Relaxed surfaces of LaSe (Fm-3m)

Miller indices refer to the conventional cell with roughly a = 6.1 Å. A slab's termination, or an adsorbate's site, needn't be the most stable one. Unless it was free, the lattice is the bulk crystal's, which may come from another functional.

A (100) slab (5 La and 5 Se atoms), relaxed in r2SCAN:
10
Lattice="4.3179 0 0 0 4.3179 0 0 0 27.8528" pbc="T T F"
Se 2.159 2.159 7.647
La 0 0 8.005
La 2.159 2.159 10.803
Se 0 0 10.927
La 0 0 13.926
Se 2.159 2.159 13.926
Se 0 0 16.926
La 2.159 2.159 17.05
La 0 0 19.848
Se 2.159 2.159 20.206
